Relaxed crystal structures

TiCoB (Pnma), relaxed in r2SCAN:
{"group": "Pnma", "cell": {"a": 5.637, "b": 3.289, "c": 6.613}, "sites": [["Ti", "4c", 0.0267, 0.25, 0.184], ["Co", "4c", 0.1531, 0.25, 0.5622], ["B", "4c", 0.7815, 0.25, 0.6198]]}

TiCoB (P-62m), no spin, relaxed in r2SCAN:
{"group": "P-62m", "cell": {"a": 5.777, "c": 3.148}, "sites": [["Ti", "3f", 0.4162, 0, 0], ["Co", "3g", 0.7587, 0, 0.5], ["B", "1a", 0, 0, 0], ["B", "2d", "1/3", "2/3", 0.5]]}

TiFeB (P-62m), relaxed in r2SCAN:
{"group": "P-62m", "cell": {"a": 5.966, "c": 2.941}, "sites": [["Ti", "3f", 0.4077, 0, 0], ["Fe", "3g", 0.7528, 0, 0.5], ["B", "1a", 0, 0, 0], ["B", "2d", "1/3", "2/3", 0.5]]}

TiNiB (Cmcm), relaxed in r2SCAN:
{"group": "Cmcm", "cell": {"a": 3.159, "b": 13.118, "c": 3.009}, "sites": [["Ti", "4c", 0, 0.4001, 0.25], ["Ni", "4c", 0, 0.2007, 0.25], ["B", "4c", 0, 0.0344, 0.25]]}

Ti3MnB8 (P6/mmm), relaxed in r2SCAN:
{"group": "P6/mmm", "cell": {"a": 3.021, "c": 12.66}, "sites": [["Mn", "1a", 0, 0, 0], ["Ti", "2e", 0, 0, 0.2451], ["Ti", "1b", 0, 0, 0.5], ["B", "4h", "1/3", "2/3", 0.1203], ["B", "4h", "1/3", "2/3", 0.3729]]}

Ti2CuB3 (Cmcm), relaxed in r2SCAN:
{"group": "Cmcm", "cell": {"a": 3.236, "b": 23.677, "c": 3.021}, "sites": [["Ti", "4c", 0, 0.4447, 0.25], ["Ti", "4c", 0, 0.6626, 0.25], ["Cu", "4c", 0, 0.7751, 0.25], ["B", "4c", 0, 0.0184, 0.25], ["B", "4c", 0, 0.0926, 0.25], ["B", "4c", 0, 0.8701, 0.25]]}

TiCuB (Cmcm), relaxed in r2SCAN:
{"group": "Cmcm", "cell": {"a": 3.252, "b": 13.243, "c": 3.007}, "sites": [["Ti", "4c", 0, 0.4078, 0.25], ["Cu", "4c", 0, 0.2049, 0.25], ["B", "4c", 0, 0.034, 0.25]]}

Ti2Cu2B3 (Cmcm), relaxed in r2SCAN:
{"group": "Cmcm", "cell": {"a": 3.222, "b": 28.816, "c": 3.006}, "sites": [["Ti", "4c", 0, 0.4545, 0.25], ["Ti", "4c", 0, 0.6339, 0.25], ["Cu", "4c", 0, 0.8146, 0.25], ["Cu", "4c", 0, 0.728, 0.25], ["B", "4c", 0, 0.0151, 0.25], ["B", "4c", 0, 0.0761, 0.25], ["B", "4c", 0, 0.8931, 0.25]]}

TiCoB (Cmcm), relaxed in r2SCAN:
{"group": "Cmcm", "cell": {"a": 3.135, "b": 13.549, "c": 3.001}, "sites": [["Ti", "4c", 0, 0.4061, 0.25], ["Co", "4c", 0, 0.2033, 0.25], ["B", "4c", 0, 0.0336, 0.25]]}

TiCoB (Cmcm), relaxed in PBEsol:
{"group": "Cmcm", "cell": {"a": 3.106, "b": 13.328, "c": 2.981}, "sites": [["Ti", "4c", 0, 0.4041, 0.25], ["Co", "4c", 0, 0.2012, 0.25], ["B", "4c", 0, 0.0348, 0.25]]}

Ti5Cu4B8 (Immm), relaxed in r2SCAN:
{"group": "Immm", "cell": {"a": 3.01, "b": 3.223, "c": 34.036}, "sites": [["Ti", "2a", 0, 0, 0], ["Ti", "4j", 0.5, 0, 0.0773], ["Ti", "4i", 0, 0, 0.1517], ["Cu", "4i", 0, 0, 0.3047], ["Cu", "4i", 0, 0, 0.2313], ["B", "4i", 0, 0, 0.4744], ["B", "4j", 0.5, 0, 0.4488], ["B", "4j", 0.5, 0, 0.3971], ["B", "4i", 0, 0, 0.371]]}
